Relaxed crystal structures

W3MoSe8 (P-6m2), relaxed in HSE06+D3:
{"group": "P-6m2", "cell": {"a": 3.235, "c": 25.043}, "sites": [["W", "1a", 0, 0, 0], ["W", "2h", "1/3", "2/3", 0.2502], ["Mo", "1b", 0, 0, 0.5], ["Se", "2g", 0, 0, 0.1836], ["Se", "2g", 0, 0, 0.3169], ["Se", "2h", "1/3", "2/3", 0.0666], ["Se", "2h", "1/3", "2/3", 0.434]]}

W5Mo3Se8S16 (C2), relaxed in HSE06+D3:
{"group": "C2", "cell": {"a": 12.549, "b": 10.809, "c": 10.346, "beta": 80.92}, "sites": [["Mo", "2a", 0, 0, 0], ["Mo", "4c", 0.2499, 0.0008, 0.0013], ["W", "2a", 0, 0.5005, 0], ["W", "4c", 0.1248, 0.2507, -0.0003], ["W", "4c", 0.3747, 0.2516, 0.0006], ["S", "4c", -0.019, 0.1669, 0.152], ["S", "4c", 0.23, 0.1682, 0.1531], ["S", "4c", 0.4805, 0.1676, 0.1529], ["S", "4c", 0.7296, 0.1673, 0.1516], ["S", "4c", 0.1055, 0.4182, 0.1513], ["S", "4c", 0.3541, 0.4185, 0.152], ["S", "4c", 0.6051, 0.4173, 0.1519], ["S", "4c", 0.8558, 0.4172, 0.1532], ["Se", "4c", 0.1875, 0.164, 0.5537], ["Se", "4c", 0.0865, 0.2949, 0.443], ["Se", "4c", 0.2002, 0.9787, 0.4432], ["Se", "4c", 0.0722, 0.846, 0.5557]]}

W5Mo4S30 (P3), relaxed in HSE06+D3:
{"group": "P3", "cell": {"a": 9.344, "c": 10.987}, "sites": [["W", "1a", 0, 0, 0.0001], ["Mo", "1b", "1/3", "2/3", 0], ["W", "1c", "2/3", "1/3", 0], ["Mo", "3d", 0.3343, 0, -0.0009], ["W", "3d", 0.6657, 0, 0.0009], ["S", "3d", 0.1097, 0.223, 0.1411], ["S", "3d", 0.4448, 0.2216, 0.1423], ["S", "3d", 0.1115, 0.5551, 0.1425], ["S", "3d", 0.1131, 0.2228, 0.859], ["S", "3d", 0.4448, 0.2232, 0.8577], ["S", "3d", 0.1115, 0.5563, 0.8576], ["S", "3d", 0.4165, 0.2079, 0.4999], ["S", "3d", 0.205, 0.4095, 0.4996], ["S", "3d", 0.2639, 0.0026, 0.5995], ["S", "3d", 0.7393, 0.0033, 0.4001]]}

W4Mo5Se6S36 (P3), relaxed in HSE06+D3:
{"group": "P3", "cell": {"a": 9.338, "c": 15.417}, "sites": [["W", "1a", 0, 0, 0], ["Mo", "1b", "1/3", "2/3", 0.0006], ["Mo", "1c", "2/3", "1/3", -0.0001], ["Mo", "3d", 0.3346, 0.0007, -0.0005], ["W", "3d", 0.6662, 0.0005, 0.0008], ["S", "3d", 0.1095, 0.2229, 0.1006], ["S", "3d", 0.4454, 0.2219, 0.1012], ["S", "3d", 0.1108, 0.555, 0.1019], ["S", "3d", 0.1129, 0.2229, 0.8994], ["S", "3d", 0.4451, 0.2236, 0.8989], ["S", "3d", 0.1115, 0.5564, 0.8989], ["S", "3d", 0.77, 0.0192, 0.2847], ["S", "3d", 0.427, 0.2041, 0.348], ["S", "3d", 0.2215, 0.4175, 0.334], ["Se", "3d", 0.2985, -0.0187, 0.4292], ["Se", "3d", 0.7364, -0.0104, 0.5677], ["S", "3d", 0.4251, 0.214, 0.6417], ["S", "3d", 0.1961, 0.4183, 0.6524], ["S", "3d", 0.2789, 0.0153, 0.7182]]}

WMo2Se2S12 (P312), relaxed in HSE06+D3:
{"group": "P312", "cell": {"a": 9.336, "c": 15.583}, "sites": [["W", "3j", 0.1109, 0.8891, 0], ["Mo", "3j", 0.4452, 0.5548, 0], ["Mo", "3j", 0.7775, 0.2225, 0], ["Se", "6l", 0.0629, 0.3787, 0.5733], ["S", "6l", 0.0658, 0.4195, 0.2791], ["S", "6l", 0.1082, 0.2483, 0.337], ["S", "6l", 0.221, 0.4444, 0.9007], ["S", "6l", 0.2225, 0.1112, 0.8994], ["S", "6l", 0.539, 0.0927, 0.6492], ["S", "6l", 0.5557, 0.1123, 0.9001]]}

WMo2S14 (P312), relaxed in HSE06+D3:
{"group": "P312", "cell": {"a": 9.326, "c": 15.47}, "sites": [["W", "3j", 0.1109, 0.8891, 0], ["Mo", "3j", 0.4451, 0.5549, 0], ["Mo", "3j", 0.7775, 0.2225, 0], ["S", "6l", 0.0747, 0.3894, 0.5757], ["S", "6l", 0.0665, 0.4214, 0.2824], ["S", "6l", 0.1135, 0.257, 0.346], ["S", "6l", 0.2211, 0.4444, 0.8998], ["S", "6l", 0.2225, 0.1112, 0.8986], ["S", "6l", 0.5235, 0.0814, 0.6437], ["S", "6l", 0.5556, 0.1122, 0.8993]]}

WMo2Se2S16 (P312), relaxed in HSE06+D3:
{"group": "P312", "cell": {"a": 9.324, "c": 20.209}, "sites": [["W", "3j", 0.1109, 0.8891, 0], ["Mo", "3j", 0.4452, 0.5548, 0], ["Mo", "3j", 0.7775, 0.2225, 0], ["S", "6l", 0.221, 0.4443, 0.9233], ["S", "6l", 0.2225, 0.1112, 0.9223], ["S", "6l", 0.5557, 0.1123, 0.923], ["S", "6l", 0.0676, 0.4247, 0.2157], ["S", "6l", 0.102, 0.2482, 0.2604], ["S", "6l", 0.5315, 0.092, 0.7306], ["Se", "6l", 0.0615, 0.3723, 0.6705], ["S", "6l", 0.0723, 0.4062, 0.4451], ["S", "3k", 0.5395, 0.4605, 0.5], ["S", "3k", 0.128, 0.872, 0.5]]}

W3Mo6Se4S38 (C2), relaxed in HSE06+D3:
{"group": "C2", "cell": {"a": 9.336, "b": 16.174, "c": 15.757, "beta": 76.28}, "sites": [["W", "2a", 0, 0.889, 0], ["W", "4c", 0.1663, 0.0555, -0.0002], ["Mo", "2a", 0, 0.5549, 0], ["Mo", "4c", 0.6678, 0.2226, -0.0004], ["Mo", "2a", 0, 0.2224, 0], ["Mo", "4c", 0.166, 0.3887, 0.0006], ["S", "4c", 0.3732, 0.1119, 0.899], ["S", "4c", 0.7071, 0.1104, 0.8986], ["S", "4c", 0.0412, 0.7778, 0.8986], ["S", "4c", 0.2074, 0.9443, 0.8974], ["S", "4c", 0.0407, 0.1113, 0.8975], ["S", "4c", 0.8737, 0.9444, 0.8979], ["S", "4c", 0.3752, 0.778, 0.8977], ["S", "4c", 0.2061, 0.2779, 0.8992], ["S", "4c", 0.542, 0.9438, 0.8984], ["S", "4c", 0.353, 0.1513, 0.5911], ["Se", "4c", 0.791, 0.0375, 0.5556], ["Se", "4c", 0.2545, 0.803, 0.5485], ["S", "4c", 0.1601, 0.181, 0.295], ["S", "4c", 0.515, 0.026, 0.28], ["S", "4c", 0.0539, 0.7936, 0.2832], ["S", "4c", 0.0663, 0.0776, 0.3593], ["S", "4c", 0.6928, 0.0484, 0.3315], ["S", "4c", -0.0758, 0.8742, 0.3667], ["S", "4c", 0.4126, 0.7824, 0.6301], ["S", "4c", 0.278, 0.2533, 0.6645], ["S", "4c", 0.6322, 0.9529, 0.637]]}

WMo2S14 (C2), relaxed in HSE06+D3:
{"group": "C2", "cell": {"a": 9.329, "b": 16.157, "c": 15.701, "beta": 75.81}, "sites": [["W", "2a", 0, 0.8889, 0], ["W", "4c", 0.1663, 0.0555, -0.0002], ["Mo", "2a", 0, 0.5549, 0], ["Mo", "4c", 0.6677, 0.2226, -0.0005], ["Mo", "2a", 0, 0.2224, 0], ["Mo", "4c", 0.166, 0.3887, 0.0006], ["S", "4c", 0.3747, 0.1119, 0.8984], ["S", "4c", 0.7087, 0.1104, 0.8979], ["S", "4c", 0.0425, 0.7777, 0.8979], ["S", "4c", 0.2089, 0.9443, 0.8968], ["S", "4c", 0.0423, 0.1113, 0.8968], ["S", "4c", 0.8752, 0.9444, 0.8973], ["S", "4c", 0.3767, 0.778, 0.897], ["S", "4c", 0.2076, 0.2778, 0.8988], ["S", "4c", 0.5434, 0.9439, 0.8978], ["S", "4c", 0.3511, 0.1524, 0.5892], ["S", "4c", 0.7931, 0.0421, 0.5596], ["S", "4c", 0.2456, 0.8035, 0.5535], ["S", "4c", 0.169, 0.1847, 0.2972], ["S", "4c", 0.509, 0.0281, 0.2835], ["S", "4c", 0.0565, 0.7958, 0.285], ["S", "4c", 0.0721, 0.082, 0.3635], ["S", "4c", 0.688, 0.0482, 0.3345], ["S", "4c", -0.0771, 0.8733, 0.3724], ["S", "4c", 0.3981, 0.7867, 0.6261], ["S", "4c", 0.2751, 0.2537, 0.6641], ["S", "4c", 0.6459, 0.9592, 0.6313]]}

W2Mo7Se4S62 (C2), relaxed in HSE06+D3:
{"group": "C2", "cell": {"a": 9.302, "b": 16.118, "c": 24.046, "beta": 89.25}, "sites": [["Mo", "2a", 0, 0.889, 0], ["W", "4c", 0.1664, 0.0554, -0.0002], ["Mo", "2a", 0, 0.555, 0], ["Mo", "4c", 0.6671, 0.2227, -0.0003], ["Mo", "2a", 0, 0.2226, 0], ["Mo", "4c", 0.1665, 0.3891, 0.0003], ["S", "4c", 0.3352, 0.112, 0.9355], ["S", "4c", 0.6686, 0.1105, 0.9354], ["S", "4c", 0.0027, 0.778, 0.9354], ["S", "4c", 0.1683, 0.9443, 0.9347], ["S", "4c", 0.0019, 0.1113, 0.9346], ["S", "4c", 0.8353, 0.9445, 0.935], ["S", "4c", 0.3362, 0.7783, 0.9348], ["S", "4c", 0.1682, 0.2781, 0.9358], ["S", "4c", 0.5034, 0.9441, 0.9351], ["S", "4c", 0.8108, 0.1517, 0.2606], ["Se", "4c", 0.3732, 0.0405, 0.2813], ["Se", "4c", 0.9186, 0.8018, 0.2885], ["S", "4c", 0.2788, 0.1841, 0.1856], ["S", "4c", 0.6252, 0.0249, 0.1799], ["S", "4c", 0.1648, 0.7941, 0.1815], ["S", "4c", 0.204, 0.0791, 0.2238], ["S", "4c", 0.8233, 0.047, 0.2125], ["S", "4c", 0.0705, 0.8737, 0.2367], ["S", "4c", 0.7319, 0.7841, 0.2345], ["S", "4c", 0.8556, 0.2525, 0.2122], ["S", "4c", 0.5067, 0.9533, 0.2332], ["S", "4c", 0.4029, 0.1396, 0.6202], ["S", "4c", 0.9004, 0.1906, 0.5632], ["S", "4c", 0.0164, 0.0371, 0.6423], ["S", "4c", 0.3016, 0.2923, 0.5387], ["S", "4c", 0.0848, 0.3119, 0.6472], ["S", "4c", 0.2259, 0.0244, 0.5314], ["S", "4c", 0.8361, 0.0934, 0.6122], ["S", "4c", 0.4763, 0.239, 0.5753], ["S", "4c", 0.8908, 0.2972, 0.6091], ["S", "4c", 0.4175, 0.0358, 0.5717], ["S", "4c", 0.2167, 0.3763, 0.5938], ["S", "4c", 0.091, 0.9575, 0.5823]]}

Mo3Se2S20 (P1), relaxed in r2SCAN+rVV10:
{"group": "P1", "cell": {"a": 9.457, "b": 9.457, "c": 24.243, "alpha": 93.72, "beta": 86.3, "gamma": 120}, "sites": [["Mo", "1a", 0, 0, 0], ["Mo", "1a", 0.3332, 0, -0.0001], ["Mo", "1a", 0.6663, -0.0005, 0.0001], ["Mo", "1a", -0.0005, 0.3339, -0.0003], ["Mo", "1a", 0.333, 0.3333, 0], ["Mo", "1a", 0.6659, 0.3329, -0.0008], ["Mo", "1a", -0.0007, 0.6662, 0.0003], ["Mo", "1a", 0.3334, 0.6668, 0.0004], ["Mo", "1a", 0.6659, 0.6657, -0.0004], ["S", "1a", 0.1029, 0.23, 0.0644], ["S", "1a", 0.438, 0.2293, 0.0642], ["S", "1a", 0.7702, 0.2303, 0.0642], ["S", "1a", 0.1034, 0.5625, 0.0651], ["S", "1a", 0.4374, 0.5623, 0.0649], ["S", "1a", 0.7687, 0.561, 0.0642], ["S", "1a", 0.1047, 0.8967, 0.0646], ["S", "1a", 0.4374, 0.8966, 0.0651], ["S", "1a", 0.7702, 0.8944, 0.0644], ["S", "1a", 0.1179, 0.2158, 0.9354], ["S", "1a", 0.4503, 0.2145, 0.9348], ["S", "1a", 0.7836, 0.2135, 0.9351], ["S", "1a", 0.1194, 0.5498, 0.9357], ["S", "1a", 0.4506, 0.5481, 0.9352], ["S", "1a", 0.785, 0.5484, 0.9348], ["S", "1a", 0.1174, 0.8803, 0.9356], ["S", "1a", 0.4507, 0.8815, 0.9357], ["S", "1a", 0.7854, 0.8814, 0.9354], ["S", "1a", 0.7386, 0.0604, 0.1865], ["S", "1a", 0.9381, 0.7399, 0.1866], ["S", "1a", 0.2586, 0.26, 0.1865], ["S", "1a", 0.3903, 0.2021, 0.2356], ["S", "1a", 0.7966, 0.2663, 0.2356], ["S", "1a", 0.7323, 0.6084, 0.2357], ["S", "1a", 0.2233, 0.44, 0.2251], ["S", "1a", 0.5587, 0.858, 0.2251], ["S", "1a", 0.1406, 0.7753, 0.2251], ["Se", "1a", 0.212, 0.9882, 0.2835], ["Se", "1a", 0.0105, 0.3177, 0.2835], ["Se", "1a", 0.681, 0.7869, 0.2835], ["S", "1a", 0.3981, 0.4338, 0.3652], ["S", "1a", 0.5651, 0.0854, 0.3652], ["S", "1a", 0.9135, 0.6009, 0.3652], ["S", "1a", 0.021, 0.5266, 0.4196], ["S", "1a", 0.4725, 0.6337, 0.4197], ["S", "1a", 0.3654, 0.978, 0.4196], ["S", "1a", 0.2196, 0.2319, 0.4057], ["S", "1a", 0.7671, 0.1223, 0.4058], ["S", "1a", 0.8767, 0.7795, 0.4057], ["S", "1a", 0.8364, 0.3252, 0.4583], ["S", "1a", 0.6739, 0.6633, 0.4583], ["S", "1a", 0.3358, 0.1627, 0.4583], ["S", "1a", 0.0514, 0.7843, 0.5419], ["S", "1a", 0.2149, 0.447, 0.5419], ["S", "1a", 0.5523, 0.9478, 0.5419], ["S", "1a", 0.8671, 0.5828, 0.5806], ["S", "1a", 0.4166, 0.4771, 0.5805], ["S", "1a", 0.5223, 0.1322, 0.5806], ["S", "1a", 0.6689, 0.879, 0.5945], ["S", "1a", 0.1204, 0.9871, 0.5945], ["S", "1a", 0.0123, 0.3306, 0.5945], ["S", "1a", 0.4906, 0.6769, 0.635], ["S", "1a", 0.3225, 0.0244, 0.635], ["S", "1a", 0.9751, 0.509, 0.635], ["Se", "1a", 0.678, 0.1244, 0.7166], ["Se", "1a", 0.8752, 0.7915, 0.7166], ["Se", "1a", 0.2082, 0.3217, 0.7166], ["S", "1a", 0.4982, 0.9103, 0.7641], ["S", "1a", 0.0892, 0.8416, 0.7642], ["S", "1a", 0.1582, 0.5015, 0.7641], ["S", "1a", 0.6625, 0.6704, 0.7751], ["S", "1a", 0.3293, 0.2495, 0.7751], ["S", "1a", 0.7503, 0.3371, 0.7752], ["S", "1a", 0.1485, 0.0474, 0.8135], ["S", "1a", 0.9527, 0.3712, 0.8135], ["S", "1a", 0.6282, 0.8512, 0.8135]]}

W2Mo7Se5S61 (P1), relaxed in HSE06+D3:
{"group": "P1", "cell": {"a": 9.303, "b": 9.301, "c": 23.791, "alpha": 93.83, "beta": 86.51, "gamma": 120.02}, "sites": [["W", "1a", -0.0023, -0.0025, 0.0001], ["Mo", "1a", 0.331, -0.0021, 0], ["Mo", "1a", 0.6636, -0.0024, 0.0002], ["Mo", "1a", -0.0036, 0.3324, -0.0002], ["W", "1a", 0.3311, 0.3314, 0], ["Mo", "1a", 0.6639, 0.331, -0.0009], ["Mo", "1a", -0.0036, 0.6636, 0.0005], ["Mo", "1a", 0.3306, 0.6649, 0.0007], ["Mo", "1a", 0.6637, 0.6629, -0.0004], ["S", "1a", 0.101, 0.2292, 0.0656], ["S", "1a", 0.4374, 0.2284, 0.0653], ["S", "1a", 0.7684, 0.2297, 0.0652], ["S", "1a", 0.1015, 0.5613, 0.0664], ["S", "1a", 0.4362, 0.5613, 0.0663], ["S", "1a", 0.7667, 0.559, 0.0653], ["S", "1a", 0.1036, 0.8955, 0.0659], ["S", "1a", 0.4359, 0.8958, 0.0664], ["S", "1a", 0.7684, 0.8925, 0.0655], ["S", "1a", 0.1142, 0.2132, 0.9344], ["S", "1a", 0.4472, 0.2114, 0.9335], ["S", "1a", 0.78, 0.2102, 0.9341], ["S", "1a", 0.1163, 0.5475, 0.9349], ["S", "1a", 0.4471, 0.5454, 0.934], ["S", "1a", 0.7821, 0.5455, 0.9336], ["S", "1a", 0.1139, 0.8765, 0.9346], ["S", "1a", 0.4468, 0.8784, 0.9349], ["S", "1a", 0.7821, 0.8781, 0.9345], ["S", "1a", 0.7435, 0.0605, 0.1832], ["S", "1a", 0.9381, 0.7431, 0.1833], ["S", "1a", 0.2555, 0.2555, 0.1833], ["S", "1a", 0.3933, 0.2028, 0.2329], ["S", "1a", 0.7976, 0.2677, 0.2329], ["S", "1a", 0.7323, 0.607, 0.233], ["S", "1a", 0.2244, 0.4411, 0.2213], ["S", "1a", 0.5588, 0.8564, 0.2211], ["S", "1a", 0.1432, 0.7755, 0.2212], ["Se", "1a", 0.215, 0.9879, 0.2815], ["Se", "1a", 0.0137, 0.3206, 0.2815], ["Se", "1a", 0.6806, 0.7869, 0.2815], ["S", "1a", 0.3993, 0.4331, 0.3638], ["S", "1a", 0.5703, 0.0877, 0.3635], ["S", "1a", 0.9158, 0.603, 0.3636], ["S", "1a", 0.0269, 0.5322, 0.419], ["S", "1a", 0.4728, 0.6349, 0.4189], ["S", "1a", 0.3705, 0.9778, 0.4187], ["S", "1a", 0.2209, 0.2305, 0.4054], ["S", "1a", 0.7741, 0.1254, 0.405], ["S", "1a", 0.8791, 0.7835, 0.4048], ["S", "1a", 0.841, 0.3298, 0.4583], ["S", "1a", 0.6763, 0.6647, 0.4581], ["S", "1a", 0.3424, 0.1649, 0.4583], ["S", "1a", 0.0591, 0.7905, 0.5425], ["S", "1a", 0.2209, 0.4525, 0.5432], ["S", "1a", 0.5585, 0.9561, 0.5435], ["S", "1a", 0.8721, 0.5873, 0.5811], ["S", "1a", 0.4244, 0.4826, 0.5825], ["S", "1a", 0.5295, 0.141, 0.5846], ["S", "1a", 0.6787, 0.8873, 0.5956], ["S", "1a", 0.1253, 0.9929, 0.5968], ["S", "1a", 0.018, 0.335, 0.5966], ["S", "1a", 0.499, 0.6855, 0.6371], ["S", "1a", 0.3274, 0.0272, 0.6385], ["S", "1a", 0.9816, 0.5163, 0.6371], ["S", "1a", 0.675, 0.123, 0.7232], ["Se", "1a", 0.873, 0.7923, 0.7184], ["Se", "1a", 0.2111, 0.3232, 0.719], ["S", "1a", 0.503, 0.9219, 0.7669], ["S", "1a", 0.0887, 0.8416, 0.7665], ["S", "1a", 0.1566, 0.5019, 0.7667], ["S", "1a", 0.6622, 0.6745, 0.7787], ["S", "1a", 0.3304, 0.2525, 0.78], ["S", "1a", 0.7445, 0.3286, 0.776], ["S", "1a", 0.1441, 0.0475, 0.8171], ["S", "1a", 0.9493, 0.366, 0.8159], ["S", "1a", 0.6348, 0.862, 0.8171]]}
